Relaxed structures: P42/mnm SnO2(100) on Cmc21 Zn2PN3(100)

5 cells of SnO2(100) on 3 of Zn2PN3(100), with [010] along [001]; the film is strained by +3.5% and +1.8% in the plane and −3.4% along its normal. The learned potential PET-MAD placed the film on the substrate, for up to three pairs of terminations. DFT then relaxed up to 6 Å on each side of the interface, with the rest of the substrate held and the rest of the film rigid, and the same atoms of each slab alone.

The interface (72 N, 80 O, 24 P, 40 Sn and 48 Zn atoms), relaxed in r2SCAN+rVV10:
264
Lattice="4.9199 0 0 0 16.3134 0 0 0 50.4" pbc="T T F"
N 1.987 1.644 6.709
N 4.447 3.795 6.71
N 1.987 7.082 6.709
N 4.447 9.233 6.71
N 1.987 12.519 6.709
N 4.447 14.67 6.71
Zn 0.092 1.952 6.796
Zn 2.554 3.486 6.798
Zn 0.092 7.389 6.796
Zn 2.554 8.924 6.798
Zn 0.092 12.827 6.796
Zn 2.554 14.362 6.798
N 4.109 0.652 8.079
P 2.394 0.882 8.06
P 4.854 4.558 8.06
N 1.65 4.788 8.08
N 4.109 6.09 8.079
P 2.394 6.32 8.06
P 4.854 9.996 8.06
N 1.65 10.226 8.08
N 4.109 11.527 8.079
P 2.394 11.757 8.06
P 4.854 15.434 8.06
N 1.65 15.664 8.08
N 1.997 1.648 9.438
N 4.457 3.79 9.437
N 1.997 7.086 9.438
N 4.457 9.228 9.437
N 1.997 12.524 9.438
N 4.457 14.666 9.437
Zn 0.005 1.855 9.661
Zn 2.465 3.583 9.66
Zn 0.005 7.292 9.661
Zn 2.465 9.021 9.66
Zn 0.005 12.73 9.661
Zn 2.465 14.459 9.66
Zn 2.457 0.866 11.21
Zn 4.915 4.571 11.21
Zn 2.457 6.304 11.21
Zn 4.915 10.009 11.21
Zn 2.457 11.742 11.21
Zn 4.915 15.446 11.21
N 4.45 1.066 11.414
N 1.99 4.371 11.414
N 4.45 6.504 11.414
N 1.99 9.809 11.414
N 4.45 11.942 11.414
N 1.99 15.247 11.414
P 4.857 1.851 12.758
N 1.639 2.075 12.758
N 4.099 3.363 12.758
P 2.397 3.587 12.758
P 4.857 7.289 12.758
N 1.639 7.513 12.758
N 4.099 8.8 12.758
P 2.397 9.025 12.758
P 4.857 12.727 12.758
N 1.639 12.951 12.758
N 4.099 14.238 12.758
P 2.397 14.462 12.758
N 4.45 1.066 14.102
N 1.99 4.371 14.102
N 4.45 6.504 14.102
N 1.99 9.809 14.102
N 4.45 11.942 14.102
N 1.99 15.247 14.102
Zn 2.459 0.865 14.292
Zn 4.919 4.572 14.292
Zn 2.459 6.303 14.292
Zn 4.919 10.01 14.292
Zn 2.459 11.741 14.292
Zn 4.919 15.448 14.292
Zn 4.919 1.853 15.879
Zn 2.459 3.584 15.879
Zn 4.919 7.291 15.879
Zn 2.459 9.022 15.879
Zn 4.919 12.729 15.879
Zn 2.459 14.46 15.879
N 1.99 1.652 16.069
N 4.45 3.785 16.069
N 1.99 7.09 16.069
N 4.45 9.223 16.069
N 1.99 12.528 16.069
N 4.45 14.661 16.069
N 4.099 0.644 17.413
P 2.397 0.868 17.413
P 4.857 4.57 17.413
N 1.639 4.794 17.413
N 4.099 6.081 17.413
P 2.397 6.306 17.413
P 4.857 10.008 17.413
N 1.639 10.232 17.413
N 4.099 11.519 17.413
P 2.397 11.744 17.413
P 4.857 15.445 17.413
N 1.639 15.67 17.413
N 1.985 1.651 18.761
N 4.447 3.783 18.763
N 1.987 7.097 18.753
N 4.445 9.218 18.754
N 1.985 12.529 18.759
N 4.444 14.665 18.762
Zn 4.915 1.85 18.949
Zn 4.918 7.292 18.939
Zn 4.917 12.741 18.935
Zn 2.457 3.578 18.967
Zn 2.456 9.028 18.952
Zn 2.456 14.457 18.961
Zn 2.44 0.844 20.538
Zn 2.463 6.28 20.488
Zn 4.912 10.021 20.512
Zn 2.438 11.75 20.548
Zn 4.914 4.542 20.559
Zn 4.903 15.431 20.562
N 4.434 1.063 20.709
N 4.453 6.489 20.69
N 1.981 9.804 20.723
N 4.439 11.959 20.693
N 1.978 15.221 20.736
N 1.993 4.351 20.759
N 1.635 7.49 22.047
N 4.098 8.789 22.04
P 4.817 1.801 22.107
N 1.606 2.046 22.079
N 4.099 3.338 22.126
P 2.39 3.551 22.121
P 4.843 7.267 22.062
P 2.393 9.021 22.087
P 4.8 12.704 22.093
N 1.591 12.95 22.122
N 4.082 14.23 22.117
P 2.375 14.483 22.132
Zn 2.537 6.168 23.296
N 4.35 0.957 23.382
N 4.419 6.494 23.39
N 1.995 9.784 23.427
Zn 0.05 10.01 23.44
N 4.313 11.854 23.356
N 2.01 4.309 23.49
N 2.006 15.287 23.452
Zn 2.413 0.903 23.584
Zn 0.066 4.638 23.604
Zn 2.394 11.698 23.563
Zn 0.031 15.404 23.651
O 1.311 1.701 25.219
O 1.216 11.676 25.278
O 0.542 8.43 25.506
O 0.393 4.971 25.621
O 0.404 14.893 25.646
Sn 1.438 3.415 26.419
Sn 1.205 6.718 26.378
Sn 1.361 0.165 26.542
Sn 1.442 9.964 26.479
Sn 1.335 13.264 26.497
O 2.451 5.088 27.173
O 2.456 8.309 27.24
O 2.453 14.854 27.255
O 2.334 1.795 27.481
O 2.358 11.611 27.457
O 4.797 3.366 27.791
O 4.796 10.007 27.811
O 4.773 13.197 27.849
O 4.764 0.207 27.858
O 4.816 6.704 27.884
Sn 3.866 5.057 28.711
Sn 3.861 8.328 28.75
Sn 3.86 1.817 28.823
Sn 3.862 11.581 28.815
Sn 3.87 14.852 28.774
O 2.914 6.686 29.634
O 2.936 0.149 29.684
O 2.939 3.465 29.671
O 2.941 9.938 29.682
O 2.943 13.243 29.688
O 0.49 1.798 30.149
O 0.484 5.052 30.108
O 0.488 8.336 30.117
O 0.492 11.592 30.143
O 0.508 14.852 30.102
Sn 1.404 0.169 31.059
Sn 1.404 3.431 31.059
Sn 1.404 6.694 31.059
Sn 1.404 9.957 31.059
Sn 1.404 13.219 31.059
O 2.317 1.805 31.986
O 2.317 5.068 31.986
O 2.317 8.33 31.986
O 2.317 11.593 31.986
O 2.317 14.856 31.986
O 4.777 0.174 32.43
O 4.777 3.437 32.43
O 4.777 6.699 32.43
O 4.777 9.962 32.43
O 4.777 13.225 32.43
Sn 3.863 1.8 33.355
Sn 3.863 5.063 33.355
Sn 3.863 8.326 33.355
Sn 3.863 11.588 33.355
Sn 3.863 14.851 33.355
O 2.949 0.164 34.281
O 2.949 3.427 34.281
O 2.949 6.69 34.281
O 2.949 9.952 34.281
O 2.949 13.215 34.281
O 0.489 1.796 34.725
O 0.489 5.058 34.725
O 0.489 8.321 34.725
O 0.489 11.584 34.725
O 0.489 14.846 34.725
Sn 1.404 0.169 35.651
Sn 1.404 3.431 35.651
Sn 1.404 6.694 35.651
Sn 1.404 9.957 35.651
Sn 1.404 13.219 35.651
O 2.317 1.805 36.577
O 2.317 5.068 36.577
O 2.317 8.33 36.577
O 2.317 11.593 36.577
O 2.317 14.856 36.577
O 4.777 0.174 37.021
O 4.777 3.437 37.021
O 4.777 6.699 37.021
O 4.777 9.962 37.021
O 4.777 13.225 37.021
Sn 3.863 1.8 37.947
Sn 3.863 5.063 37.947
Sn 3.863 8.326 37.947
Sn 3.863 11.588 37.947
Sn 3.863 14.851 37.947
O 2.949 0.169 38.867
O 2.949 3.432 38.867
O 2.949 6.695 38.867
O 2.949 9.957 38.867
O 2.949 13.22 38.867
O 0.481 1.802 39.322
O 0.481 5.064 39.322
O 0.481 8.327 39.322
O 0.481 11.59 39.322
O 0.481 14.852 39.322
Sn 1.406 0.17 40.236
Sn 1.406 3.432 40.236
Sn 1.406 6.695 40.236
Sn 1.406 9.958 40.236
Sn 1.406 13.22 40.236
O 2.347 1.802 41.142
O 2.347 5.064 41.142
O 2.347 8.327 41.142
O 2.347 11.59 41.142
O 2.347 14.852 41.142
O 4.902 0.171 41.692
O 4.902 3.434 41.692
O 4.902 6.696 41.692
O 4.902 9.959 41.692
O 4.902 13.222 41.692
Sn 3.801 1.802 42.561
Sn 3.801 5.065 42.561
Sn 3.801 8.328 42.561
Sn 3.801 11.59 42.561
Sn 3.801 14.853 42.561
O 3.229 0.17 43.587
O 3.229 3.433 43.587
O 3.229 6.696 43.587
O 3.229 9.959 43.587
O 3.229 13.221 43.587

The strained slab of P42/mnm SnO2(100) alone (80 O and 40 Sn atoms), relaxed in r2SCAN+rVV10:
120
Lattice="4.9199 0 0 0 16.3134 0 0 0 32" pbc="T T F"
O 0.705 1.754 6.926
O 0.706 5.017 6.926
O 0.705 8.279 6.926
O 0.705 11.542 6.926
O 0.705 14.805 6.926
Sn 1.282 0.123 7.95
Sn 1.283 3.386 7.95
Sn 1.283 6.648 7.951
Sn 1.283 9.911 7.951
Sn 1.282 13.174 7.951
O 2.391 1.754 8.817
O 2.392 5.017 8.816
O 2.392 8.28 8.817
O 2.391 11.542 8.817
O 2.39 14.805 8.818
O 4.757 0.124 9.369
O 4.758 3.386 9.368
O 4.758 6.648 9.368
O 4.758 9.911 9.368
O 4.758 13.174 9.369
Sn 3.812 1.755 10.273
Sn 3.812 5.017 10.274
Sn 3.812 8.28 10.274
Sn 3.812 11.542 10.273
Sn 3.812 14.806 10.274
O 2.887 0.124 11.185
O 2.888 3.386 11.187
O 2.888 6.648 11.187
O 2.888 9.911 11.186
O 2.888 13.174 11.186
O 0.435 1.754 11.637
O 0.435 5.017 11.639
O 0.435 8.279 11.639
O 0.435 11.542 11.639
O 0.435 14.805 11.638
Sn 1.352 0.122 12.557
Sn 1.352 3.385 12.557
Sn 1.352 6.647 12.557
Sn 1.352 9.91 12.557
Sn 1.352 13.173 12.557
O 2.265 1.758 13.484
O 2.265 5.021 13.484
O 2.265 8.284 13.484
O 2.265 11.546 13.484
O 2.265 14.809 13.484
O 4.725 0.127 13.928
O 4.725 3.39 13.928
O 4.725 6.652 13.928
O 4.725 9.915 13.928
O 4.725 13.178 13.928
Sn 3.811 1.753 14.853
Sn 3.811 5.016 14.853
Sn 3.811 8.279 14.853
Sn 3.811 11.541 14.853
Sn 3.811 14.804 14.853
O 2.896 0.117 15.779
O 2.896 3.38 15.779
O 2.896 6.643 15.779
O 2.896 9.906 15.779
O 2.896 13.168 15.779
O 0.437 1.749 16.223
O 0.437 5.011 16.223
O 0.437 8.274 16.223
O 0.437 11.537 16.223
O 0.437 14.799 16.223
Sn 1.352 0.122 17.149
Sn 1.352 3.385 17.149
Sn 1.352 6.647 17.149
Sn 1.352 9.91 17.149
Sn 1.352 13.173 17.149
O 2.265 1.758 18.075
O 2.265 5.021 18.075
O 2.265 8.284 18.075
O 2.265 11.546 18.075
O 2.265 14.809 18.075
O 4.725 0.127 18.519
O 4.725 3.39 18.519
O 4.725 6.652 18.519
O 4.725 9.915 18.519
O 4.725 13.178 18.519
Sn 3.811 1.753 19.444
Sn 3.811 5.016 19.444
Sn 3.811 8.279 19.444
Sn 3.811 11.541 19.444
Sn 3.811 14.804 19.444
O 2.896 0.122 20.365
O 2.896 3.385 20.365
O 2.896 6.648 20.365
O 2.896 9.911 20.365
O 2.896 13.173 20.365
O 0.429 1.755 20.82
O 0.429 5.018 20.82
O 0.429 8.28 20.82
O 0.429 11.543 20.82
O 0.429 14.806 20.82
Sn 1.353 0.123 21.734
Sn 1.353 3.385 21.734
Sn 1.353 6.648 21.734
Sn 1.353 9.911 21.734
Sn 1.353 13.174 21.734
O 2.295 1.755 22.64
O 2.295 5.018 22.64
O 2.295 8.28 22.64
O 2.295 11.543 22.64
O 2.295 14.806 22.64
O 4.85 0.124 23.19
O 4.85 3.387 23.19
O 4.85 6.649 23.19
O 4.85 9.912 23.19
O 4.85 13.175 23.19
Sn 3.748 1.755 24.059
Sn 3.748 5.018 24.059
Sn 3.748 8.281 24.059
Sn 3.748 11.543 24.059
Sn 3.748 14.806 24.059
O 3.176 0.124 25.085
O 3.176 3.386 25.085
O 3.176 6.649 25.085
O 3.176 9.912 25.085
O 3.176 13.174 25.085
